Relaxed structures from a DFT study of Ge on Si's site at the Frank partial of interstitial type in Si (Fd-3m)

They can include metastable forms and reference structures, such as a clean host or a free molecule. Learned potentials proposed many of the starting structures, and made any amorphous part.

The defect in the dipole's cell (GeSi623, charge -2), relaxed in r2SCAN:
624
Lattice="20.0514 -20.3168 -0.0005 20.2121 20.3168 -0.0013 0 0 15.3992" pbc="T T T"
Si 25.35 -12.391 0.02
Si 18.631 -9.753 0.018
Si 14.096 -9.145 0.003
Si 20.883 -9.01 0.039
Si 14.128 -6.754 0.043
Si 25.563 6.769 0.041
Si 18.808 9.023 0.038
Si 25.597 9.161 0.002
Si 21.06 9.767 0.017
Si 14.342 12.405 0.02
Si 25.367 -10.048 0.058
Si 27.653 -9.518 0.103
Si 27.652 -7.136 0.119
Si 20.911 -6.659 0.079
Si 29.917 -6.554 0.131
Si 23.191 -5.975 0.1
Si 16.36 -5.886 0.067
Si 23.235 -3.601 0.14
Si 16.381 -3.507 0.118
Si 11.807 -2.799 0.119
Si 18.657 -2.733 0.129
Si 21.034 2.747 0.128
Ge 27.891 2.804 0.116
Si 23.309 3.523 0.117
Si 16.453 3.612 0.14
Si 23.331 5.902 0.066
Si 16.499 5.987 0.1
Si 9.775 6.566 0.132
Si 18.779 6.672 0.078
Si 12.04 7.149 0.119
Si 12.039 9.531 0.103
Si 14.325 10.062 0.058
Si 29.936 -4.158 0.176
Si 25.52 -2.897 0.168
Si 18.709 -0.362 0.193
Si 20.981 0.376 0.192
Si 14.167 2.904 0.168
Si 9.756 4.169 0.177
Si 25.505 -0.481 0.282
Si 14.179 0.485 0.281
Si 11.922 -0.287 0.425
Si 27.767 0.255 0.43
Si 8.307 -1.34 1.472
Si 31.382 1.356 1.471
Si 6.02 -1.138 1.597
Si 33.67 1.153 1.597
Si 19.745 -19.145 1.748
Si 35.845 -1.941 1.736
Si 33.735 -1.109 1.653
Si 5.956 1.124 1.654
Si 3.846 1.955 1.737
Si 37.81 1.985 1.73
Si 22.094 18.346 1.729
Si 19.947 19.159 1.747
Si 17.547 -15.989 1.834
Si 6.409 -4.776 1.838
Si 8.524 -3.636 1.841
Si 31.178 3.653 1.843
Si 33.291 4.792 1.84
Si 22.146 16.003 1.833
Si 24.113 -16.061 1.868
Si 19.744 -15.2 1.853
Si 13.053 -13.196 1.867
Si 26.437 -13.25 1.944
Si 19.738 -12.868 1.897
Si 15.238 -12.22 1.887
Si 21.976 -12.143 1.919
Si 15.251 -9.86 1.925
Si 10.796 -9.562 1.891
Si 17.482 -9.012 1.946
Si 10.87 -7.191 1.886
Si 33.334 -4.727 1.896
Si 35.631 -4.242 1.867
Si 6.358 4.741 1.897
Si 28.822 7.207 1.885
Si 22.21 9.026 1.945
Si 28.895 9.579 1.89
Si 24.442 9.875 1.923
Si 17.716 12.157 1.918
Si 24.456 12.235 1.885
Si 19.954 12.882 1.896
Si 26.641 13.212 1.865
Si 13.255 13.264 1.944
Si 19.949 15.214 1.852
Si 28.738 -10.437 2.031
Si 21.999 -9.808 1.961
Si 24.276 -9.183 1.986
Si 31.002 -7.489 2.041
Si 24.301 -6.82 2.022
Si 17.507 -6.649 1.988
Si 26.582 -6.203 2.048
Si 12.975 -6.01 1.971
Si 19.77 -5.881 2.007
Si 12.977 -3.579 2.035
Si 19.807 -3.517 2.05
Si 19.883 3.531 2.049
Si 19.921 5.894 2.006
Si 26.714 6.029 1.973
Si 13.108 6.215 2.048
Si 22.183 6.663 1.987
Si 15.39 6.833 2.021
Si 8.69 7.501 2.042
Si 15.415 9.196 1.985
Si 17.692 9.821 1.96
Si 10.954 10.449 2.031
Si 26.619 -3.798 2.084
Si 28.9 -3.157 2.14
Si 22.093 -2.791 2.068
Si 15.23 -2.721 2.05
Si 22.118 -0.415 2.125
Si 17.572 0.43 2.125
Si 24.454 2.737 2.054
Si 17.597 2.805 2.068
Si 10.792 3.161 2.137
Si 26.698 3.604 2.061
Si 13.07 3.808 2.083
Si 15.309 -0.329 2.179
Si 24.381 0.343 2.18
Si 28.811 -0.725 2.432
Si 10.882 0.724 2.425
Si 8.832 -0.068 3.334
Si 30.86 0.081 3.332
Si 5.044 -1.933 3.544
Si 34.647 1.948 3.543
Si 32.535 -1.582 3.573
Si 2.889 -1.162 3.645
Si 36.802 1.176 3.644
Si 7.157 1.596 3.574
Si 20.76 -18.342 3.677
Si 36.846 -1.139 3.66
Si 2.846 1.153 3.661
Si 18.932 18.356 3.677
Si 20.823 -15.999 3.773
Si 23.041 -15.262 3.795
Si 16.451 -15.22 3.766
Si 16.407 -12.896 3.808
Si 23.069 -12.948 3.841
Si 18.624 -12.095 3.826
Si 11.942 -10.222 3.817
Si 9.72 -6.538 3.801
Si 5.203 -4.224 3.754
Si 9.749 -4.152 3.789
Si 32.249 -3.869 3.818
Si 7.443 3.882 3.818
Si 29.942 4.167 3.786
Si 34.494 4.238 3.755
Si 29.972 6.554 3.8
Si 32.093 7.732 3.795
Si 27.75 10.238 3.816
Si 21.068 12.109 3.824
Si 27.811 12.6 3.795
Si 23.285 12.911 3.806
Si 16.623 12.962 3.84
Si 23.245 15.235 3.764
Si 16.651 15.276 3.795
Si 18.87 16.012 3.772
Si 25.35 -12.391 3.87
Si 25.367 -10.048 3.908
Si 18.632 -9.753 3.868
Si 14.095 -9.147 3.853
Si 20.883 -9.009 3.889
Si 14.128 -6.755 3.893
Si 20.912 -6.658 3.929
Si 23.192 -5.973 3.95
Si 16.36 -5.887 3.917
Si 23.331 5.901 3.916
Si 16.498 5.987 3.949
Si 18.778 6.672 3.928
Si 25.562 6.773 3.894
Si 18.808 9.023 3.888
Si 25.596 9.165 3.853
Si 21.06 9.767 3.867
Si 14.325 10.062 3.908
Si 14.342 12.405 3.869
Si 27.653 -9.518 3.953
Si 27.652 -7.137 3.969
Si 29.917 -6.556 3.982
Si 29.937 -4.161 4.029
Si 23.237 -3.598 3.99
Si 16.381 -3.508 3.968
Si 25.523 -2.891 4.018
Si 11.807 -2.799 3.969
Si 18.656 -2.733 3.979
Si 18.709 -0.362 4.043
Si 20.98 0.376 4.043
Si 21.03 2.747 3.98
Si 27.883 2.814 3.974
Si 14.167 2.904 4.018
Si 23.304 3.522 3.97
Si 16.453 3.612 3.99
Si 9.756 4.169 4.026
Si 9.775 6.566 3.982
Si 12.04 7.149 3.969
Si 12.039 9.531 3.953
Si 25.511 -0.472 4.132
Si 14.179 0.485 4.131
Si 11.922 -0.287 4.275
Si 27.768 0.299 4.274
Si 8.307 -1.34 5.322
Si 31.384 1.354 5.321
Si 6.02 -1.138 5.447
Si 33.672 1.152 5.446
Si 33.735 -1.11 5.503
Si 5.956 1.124 5.504
Si 19.745 -19.145 5.598
Si 35.845 -1.941 5.586
Si 3.846 1.955 5.587
Si 37.81 1.985 5.579
Si 22.094 18.346 5.579
Si 19.947 19.159 5.597
Si 24.113 -16.061 5.717
Si 17.548 -15.989 5.685
Si 19.745 -15.2 5.703
Si 13.051 -13.197 5.716
Si 19.739 -12.868 5.747
Si 15.237 -12.22 5.737
Si 10.796 -9.563 5.74
Si 10.87 -7.191 5.736
Si 6.409 -4.776 5.688
Si 33.334 -4.727 5.746
Si 35.631 -4.242 5.717
Si 8.524 -3.636 5.691
Si 31.168 3.65 5.687
Si 6.358 4.741 5.747
Si 33.283 4.791 5.686
Si 28.821 7.206 5.734
Si 28.896 9.578 5.739
Si 24.455 12.236 5.736
Si 19.953 12.882 5.745
Si 26.641 13.212 5.715
Si 19.949 15.214 5.702
Si 22.146 16.003 5.683
Si 26.437 -13.25 5.794
Si 21.976 -12.143 5.769
Si 15.25 -9.86 5.775
Si 21.999 -9.807 5.811
Si 24.277 -9.182 5.835
Si 17.482 -9.012 5.796
Si 17.508 -6.649 5.838
Si 12.975 -6.009 5.821
Si 26.717 6.025 5.82
Si 22.183 6.663 5.837
Si 22.209 9.026 5.795
Si 15.415 9.196 5.835
Si 17.692 9.822 5.81
Si 24.44 9.877 5.774
Si 17.716 12.157 5.768
Si 13.255 13.264 5.794
Si 28.738 -10.437 5.881
Si 31.002 -7.489 5.891
Si 24.301 -6.819 5.872
Si 26.583 -6.201 5.897
Si 19.77 -5.88 5.857
Si 26.621 -3.795 5.934
Si 12.977 -3.579 5.885
Si 19.807 -3.517 5.899
Si 22.093 -2.791 5.918
Si 15.23 -2.721 5.9
Si 24.461 2.735 5.899
Si 17.595 2.805 5.918
Si 19.881 3.531 5.9
Si 26.714 3.594 5.886
Si 13.07 3.808 5.933
Si 19.92 5.895 5.856
Si 13.108 6.215 5.897
Si 15.39 6.833 5.871
Si 8.69 7.501 5.891
Si 10.954 10.449 5.881
Si 28.899 -3.148 5.986
Si 22.118 -0.415 5.975
Si 15.309 -0.329 6.029
Si 24.381 0.343 6.029
Si 17.571 0.43 5.975
Si 10.792 3.161 5.986
Si 28.809 -0.71 6.275
Si 10.882 0.724 6.275
Si 8.832 -0.068 7.184
Si 30.86 0.082 7.183
Si 5.044 -1.933 7.394
Si 32.534 -1.582 7.422
Si 7.157 1.596 7.423
Si 34.647 1.948 7.393
Si 20.76 -18.342 7.527
Si 2.889 -1.162 7.495
Si 36.845 -1.138 7.51
Si 2.846 1.152 7.511
Si 36.802 1.176 7.494
Si 18.932 18.356 7.526
Si 20.824 -15.999 7.623
Si 23.042 -15.262 7.645
Si 16.448 -15.22 7.615
Si 5.203 -4.223 7.604
Si 9.749 -4.152 7.638
Si 29.943 4.167 7.636
Si 34.489 4.238 7.602
Si 29.972 6.553 7.649
Si 32.093 7.732 7.644
Si 27.811 12.6 7.644
Si 23.244 15.236 7.614
Si 16.652 15.276 7.645
Si 18.87 16.012 7.622
Si 16.407 -12.897 7.657
Si 23.069 -12.947 7.69
Si 25.351 -12.391 7.72
Si 18.624 -12.095 7.675
Si 11.942 -10.222 7.666
Si 18.632 -9.753 7.718
Si 14.094 -9.146 7.703
Si 20.884 -9.009 7.739
Si 14.128 -6.755 7.742
Si 9.72 -6.538 7.651
Si 32.249 -3.868 7.667
Si 7.443 3.882 7.668
Si 25.563 6.77 7.74
Si 18.808 9.024 7.738
Si 25.597 9.162 7.701
Si 21.059 9.768 7.716
Si 27.75 10.237 7.664
Si 21.068 12.109 7.674
Si 14.342 12.405 7.719
Si 23.285 12.913 7.656
Si 16.623 12.961 7.69
Si 25.367 -10.047 7.758
Si 27.653 -9.517 7.802
Si 27.652 -7.136 7.819
Si 20.913 -6.658 7.779
Si 29.917 -6.552 7.831
Si 23.193 -5.973 7.8
Si 16.36 -5.887 7.766
Si 23.238 -3.598 7.84
Si 16.381 -3.508 7.818
Si 11.807 -2.799 7.819
Si 18.656 -2.733 7.828
Si 21.033 2.747 7.828
Si 27.884 2.814 7.817
Si 23.308 3.522 7.817
Si 16.451 3.612 7.84
Si 23.331 5.901 7.765
Si 16.498 5.987 7.799
Si 9.775 6.566 7.832
Si 18.778 6.672 7.778
Si 12.04 7.149 7.819
Si 12.039 9.53 7.802
Si 14.325 10.061 7.758
Si 29.936 -4.155 7.876
Si 25.523 -2.89 7.868
Si 18.709 -0.362 7.893
Si 20.981 0.376 7.892
Si 14.166 2.904 7.868
Si 9.756 4.169 7.876
Si 25.511 -0.471 7.981
Si 14.179 0.485 7.981
Si 11.922 -0.287 8.124
Si 27.768 0.301 8.124
Si 8.307 -1.34 9.171
Si 31.384 1.355 9.171
Si 6.02 -1.138 9.296
Si 33.672 1.153 9.296
Si 19.745 -19.145 9.448
Si 35.845 -1.941 9.436
Si 33.735 -1.11 9.353
Si 5.956 1.124 9.354
Si 3.846 1.955 9.437
Si 37.81 1.985 9.429
Si 22.094 18.346 9.429
Si 19.947 19.159 9.447
Si 17.548 -15.988 9.532
Si 6.409 -4.776 9.538
Si 8.524 -3.636 9.54
Si 31.168 3.651 9.537
Si 33.284 4.792 9.536
Si 22.146 16.003 9.533
Si 24.113 -16.061 9.567
Si 19.745 -15.2 9.551
Si 13.052 -13.197 9.566
Si 26.437 -13.25 9.644
Si 19.739 -12.868 9.596
Si 15.237 -12.22 9.586
Si 21.976 -12.143 9.618
Si 15.25 -9.86 9.624
Si 10.796 -9.562 9.59
Si 17.482 -9.012 9.646
Si 10.87 -7.191 9.585
Si 33.334 -4.727 9.596
Si 35.631 -4.242 9.566
Si 6.358 4.741 9.597
Si 28.821 7.207 9.583
Si 22.209 9.026 9.644
Si 28.896 9.578 9.588
Si 24.44 9.877 9.622
Si 17.716 12.157 9.618
Si 24.455 12.236 9.584
Si 19.953 12.882 9.595
Si 26.641 13.212 9.564
Si 13.255 13.264 9.643
Si 19.949 15.214 9.551
Si 28.738 -10.436 9.731
Si 21.999 -9.807 9.66
Si 24.277 -9.182 9.685
Si 31.002 -7.488 9.739
Si 24.302 -6.819 9.721
Si 17.508 -6.649 9.687
Si 26.583 -6.201 9.747
Si 12.975 -6.009 9.67
Si 19.77 -5.88 9.707
Si 12.977 -3.579 9.734
Si 19.807 -3.517 9.749
Si 15.23 -2.721 9.75
Si 24.46 2.736 9.748
Si 19.881 3.531 9.747
Si 26.714 3.595 9.728
Si 19.92 5.895 9.706
Si 26.717 6.025 9.668
Si 13.108 6.215 9.747
Si 22.183 6.663 9.686
Si 15.39 6.833 9.721
Si 8.69 7.501 9.741
Si 15.415 9.196 9.685
Si 17.692 9.822 9.66
Si 10.954 10.449 9.73
Si 26.621 -3.794 9.783
Si 28.9 -3.147 9.836
Si 22.093 -2.791 9.768
Si 22.119 -0.415 9.824
Si 17.571 0.43 9.825
Si 17.596 2.805 9.767
Si 10.792 3.161 9.836
Si 13.07 3.808 9.783
Si 15.309 -0.329 9.878
Si 24.381 0.343 9.878
Si 28.809 -0.709 10.125
Si 10.882 0.724 10.124
Si 8.832 -0.068 11.033
Si 30.859 0.083 11.033
Si 5.044 -1.933 11.244
Si 34.647 1.948 11.243
Si 32.533 -1.581 11.272
Si 2.889 -1.162 11.345
Si 36.802 1.176 11.343
Si 7.157 1.596 11.273
Si 20.76 -18.342 11.377
Si 36.846 -1.139 11.36
Si 2.846 1.153 11.361
Si 34.494 4.239 11.449
Si 18.932 18.356 11.376
Si 20.823 -15.998 11.472
Si 23.041 -15.262 11.495
Si 16.452 -15.22 11.463
Si 16.408 -12.896 11.507
Si 23.069 -12.947 11.54
Si 18.625 -12.094 11.525
Si 11.942 -10.221 11.515
Si 9.72 -6.537 11.5
Si 5.203 -4.224 11.454
Si 9.749 -4.152 11.488
Si 32.249 -3.868 11.517
Si 7.443 3.882 11.518
Si 29.943 4.168 11.485
Si 29.972 6.554 11.498
Si 32.093 7.733 11.493
Si 25.596 9.165 11.549
Si 27.749 10.239 11.513
Si 21.068 12.109 11.524
Si 27.811 12.601 11.493
Si 23.286 12.911 11.506
Si 16.623 12.962 11.54
Si 23.245 15.235 11.464
Si 16.651 15.276 11.495
Si 18.87 16.012 11.472
Si 25.35 -12.391 11.569
Si 25.367 -10.048 11.608
Si 18.632 -9.753 11.567
Si 14.095 -9.146 11.552
Si 20.884 -9.009 11.588
Si 14.128 -6.754 11.592
Si 20.913 -6.658 11.628
Si 23.193 -5.973 11.649
Si 16.36 -5.887 11.616
Si 23.331 5.902 11.614
Si 16.498 5.987 11.649
Si 18.778 6.672 11.628
Si 25.561 6.774 11.587
Si 18.808 9.023 11.588
Si 21.06 9.767 11.566
Si 14.325 10.062 11.608
Si 14.342 12.405 11.569
Si 27.653 -9.518 11.652
Si 27.652 -7.136 11.668
Si 29.917 -6.555 11.679
Si 29.937 -4.159 11.724
Si 23.238 -3.598 11.69
Si 16.381 -3.508 11.668
Si 25.524 -2.89 11.718
Si 11.807 -2.799 11.669
Si 18.656 -2.733 11.678
Si 18.709 -0.363 11.742
Si 20.981 0.376 11.742
Si 21.03 2.747 11.676
Si 27.883 2.814 11.659
Si 14.167 2.904 11.718
Si 23.304 3.522 11.663
Si 16.453 3.612 11.69
Si 9.756 4.169 11.726
Si 9.775 6.566 11.681
Si 12.04 7.149 11.669
Si 12.039 9.531 11.652
Si 25.511 -0.471 11.83
Si 14.179 0.485 11.831
Si 11.922 -0.287 11.974
Si 27.768 0.301 11.975
Si 8.307 -1.34 13.021
Si 31.384 1.356 13.021
Si 6.02 -1.138 13.146
Si 33.671 1.153 13.146
Si 33.735 -1.109 13.202
Si 5.956 1.124 13.203
Si 19.745 -19.145 13.297
Si 35.845 -1.94 13.285
Si 3.846 1.955 13.287
Si 37.809 1.985 13.279
Si 22.094 18.346 13.279
Si 19.946 19.159 13.297
Si 24.113 -16.061 13.417
Si 17.547 -15.989 13.383
Si 19.744 -15.2 13.402
Si 13.053 -13.195 13.415
Si 19.738 -12.868 13.446
Si 15.238 -12.219 13.436
Si 10.796 -9.562 13.439
Si 10.87 -7.19 13.435
Si 6.409 -4.776 13.388
Si 33.334 -4.727 13.446
Si 35.631 -4.242 13.416
Si 8.524 -3.636 13.39
Si 31.179 3.655 13.381
Si 6.358 4.741 13.446
Si 33.292 4.794 13.382
Si 28.822 7.208 13.432
Si 28.895 9.58 13.437
Si 24.456 12.235 13.435
Si 19.954 12.882 13.445
Si 26.641 13.212 13.414
Si 19.949 15.214 13.401
Si 22.146 16.003 13.383
Si 26.437 -13.25 13.494
Si 21.976 -12.143 13.468
Si 15.251 -9.86 13.474
Si 21.999 -9.808 13.51
Si 24.277 -9.182 13.535
Si 17.483 -9.011 13.495
Si 17.508 -6.649 13.537
Si 12.975 -6.01 13.52
Si 26.714 6.031 13.514
Si 22.183 6.663 13.536
Si 22.21 9.026 13.494
Si 15.415 9.196 13.535
Si 17.692 9.821 13.51
Si 24.442 9.875 13.473
Si 17.716 12.157 13.467
Si 13.255 13.264 13.493
Si 28.738 -10.436 13.58
Si 31.002 -7.488 13.59
Si 24.301 -6.819 13.571
Si 26.583 -6.202 13.597
Si 19.77 -5.88 13.557
Si 26.621 -3.796 13.632
Si 12.977 -3.579 13.584
Si 19.807 -3.517 13.599
Si 22.093 -2.791 13.617
Si 15.23 -2.721 13.6
Si 24.455 2.737 13.594
Si 17.597 2.805 13.617
Si 19.883 3.531 13.598
Si 26.698 3.606 13.552
Si 13.07 3.808 13.633
Si 19.92 5.894 13.556
Si 13.108 6.215 13.597
Si 15.39 6.833 13.571
Si 8.69 7.501 13.591
Si 10.954 10.45 13.581
Si 28.902 -3.153 13.683
Si 22.119 -0.415 13.674
Si 15.309 -0.329 13.728
Si 24.382 0.343 13.728
Si 17.572 0.43 13.675
Si 10.792 3.161 13.686
Si 28.812 -0.72 13.971
Si 10.882 0.724 13.974
Si 8.832 -0.068 14.883
Si 30.858 0.083 14.882
Si 5.044 -1.933 15.093
Si 32.533 -1.581 15.122
Si 7.157 1.596 15.123
Si 34.647 1.948 15.093
Si 20.76 -18.342 15.227
Si 2.889 -1.162 15.194
Si 36.845 -1.138 15.21
Si 2.846 1.153 15.211
Si 36.802 1.176 15.193
Si 18.932 18.356 15.226
Si 20.823 -15.998 15.322
Si 23.041 -15.262 15.345
Si 16.449 -15.22 15.314
Si 5.203 -4.223 15.303
Si 9.749 -4.152 15.338
Si 29.98 4.188 15.333
Si 34.491 4.238 15.302
Si 29.978 6.566 15.348
Si 32.098 7.738 15.344
Si 27.811 12.6 15.344
Si 23.245 15.235 15.313
Si 16.651 15.276 15.344
Si 18.87 16.012 15.322
Si 16.407 -12.897 15.357
Si 23.069 -12.947 15.39
Si 18.624 -12.095 15.375
Si 11.944 -10.218 15.366
Si 9.72 -6.538 15.35
Si 32.249 -3.868 15.367
Si 7.443 3.882 15.368
Si 27.75 10.237 15.364
Si 21.068 12.109 15.374
Si 23.285 12.912 15.356
Si 16.623 12.962 15.389
